Relaxed surfaces of SrBaBe4N4 (P4/nbm)

Miller indices refer to the conventional cell with roughly a = 5.6 Å, c = 7.9 Å. A slab's termination, or an adsorbate's site, needn't be the most stable one. Unless it was free, the lattice is the bulk crystal's, which may come from another functional.

A (001) slab (4 Ba, 16 Be, 16 N and 4 Sr atoms), relaxed in r2SCAN+rVV10:
40
Lattice="5.6171 0 0 0 5.6171 0 0 0 31.6835" pbc="T T F"
Ba 2.809 2.809 8.279
Be 3.577 0.669 9.977
N 1.902 0.971 10.007
N 4.646 1.902 10.007
Be 0.669 2.04 9.977
Be 4.949 3.577 9.977
N 0.971 3.715 10.007
N 3.715 4.646 10.007
Be 2.04 4.949 9.977
Sr 0 0 11.861
Sr 2.809 2.809 11.886
Be 2.092 0.715 13.728
N 3.749 0.938 13.731
N 0.938 1.869 13.731
Be 4.902 2.092 13.728
Be 0.715 3.525 13.728
N 4.679 3.749 13.731
N 1.869 4.679 13.731
Be 3.525 4.902 13.728
Ba 0 0 15.84
Ba 2.809 2.809 15.843
Be 3.523 0.717 17.955
N 1.87 0.94 17.952
N 4.677 1.87 17.952
Be 0.717 2.094 17.955
Be 4.9 3.523 17.955
N 0.94 3.747 17.952
N 3.747 4.677 17.952
Be 2.094 4.9 17.955
Sr 0 0 19.798
Sr 2.809 2.809 19.823
Be 2.14 0.769 21.706
N 3.78 0.906 21.677
N 0.906 1.837 21.677
Be 4.848 2.14 21.706
Be 0.769 3.477 21.706
N 4.711 3.78 21.677
N 1.837 4.711 21.677
Be 3.477 4.848 21.706
Ba 0 0 23.405

A (001) slab (6 Ba, 24 Be, 24 N and 6 Sr atoms), relaxed in r2SCAN+rVV10 with the first 22 atoms held:
60
Lattice="5.6171 0 0 0 5.6171 0 0 0 39.6252" pbc="T T F"
Ba 0 0 15.842
Ba 2.809 2.809 15.842
Be 3.526 0.717 17.955
N 1.869 0.939 17.951
N 4.678 1.869 17.951
Be 0.717 2.092 17.955
Be 4.9 3.526 17.955
N 0.939 3.748 17.951
N 3.748 4.678 17.951
Be 2.092 4.9 17.955
Sr 0 0 19.813
Sr 2.809 2.809 19.813
Be 2.092 0.717 21.67
N 3.748 0.939 21.674
N 0.939 1.869 21.674
Be 4.9 2.092 21.67
Be 0.717 3.526 21.67
N 4.678 3.748 21.674
N 1.869 4.678 21.674
Be 3.526 4.9 21.67
Ba 0 0 23.783
Ba 2.809 2.809 23.783
Ba 2.809 2.809 8.279
Be 3.577 0.669 9.977
N 1.902 0.971 10.007
N 4.646 1.902 10.007
Be 0.669 2.04 9.977
Be 4.949 3.577 9.977
N 0.971 3.715 10.007
N 3.715 4.646 10.007
Be 2.04 4.949 9.977
Sr 0 0 11.861
Sr 2.809 2.809 11.886
Be 2.092 0.715 13.728
N 3.749 0.938 13.731
N 0.938 1.869 13.731
Be 4.902 2.092 13.728
Be 0.715 3.525 13.728
N 4.679 3.749 13.731
N 1.869 4.679 13.731
Be 3.525 4.902 13.728
Be 3.523 0.717 25.897
N 1.87 0.94 25.894
N 4.677 1.87 25.894
Be 0.717 2.094 25.897
Be 4.9 3.523 25.897
N 0.94 3.747 25.894
N 3.747 4.677 25.894
Be 2.094 4.9 25.897
Sr 0 0 27.739
Sr 2.809 2.809 27.765
Be 2.14 0.769 29.648
N 3.78 0.906 29.618
N 0.906 1.837 29.618
Be 4.848 2.14 29.648
Be 0.769 3.477 29.648
N 4.711 3.78 29.618
N 1.837 4.711 29.618
Be 3.477 4.848 29.648
Ba 0 0 31.347
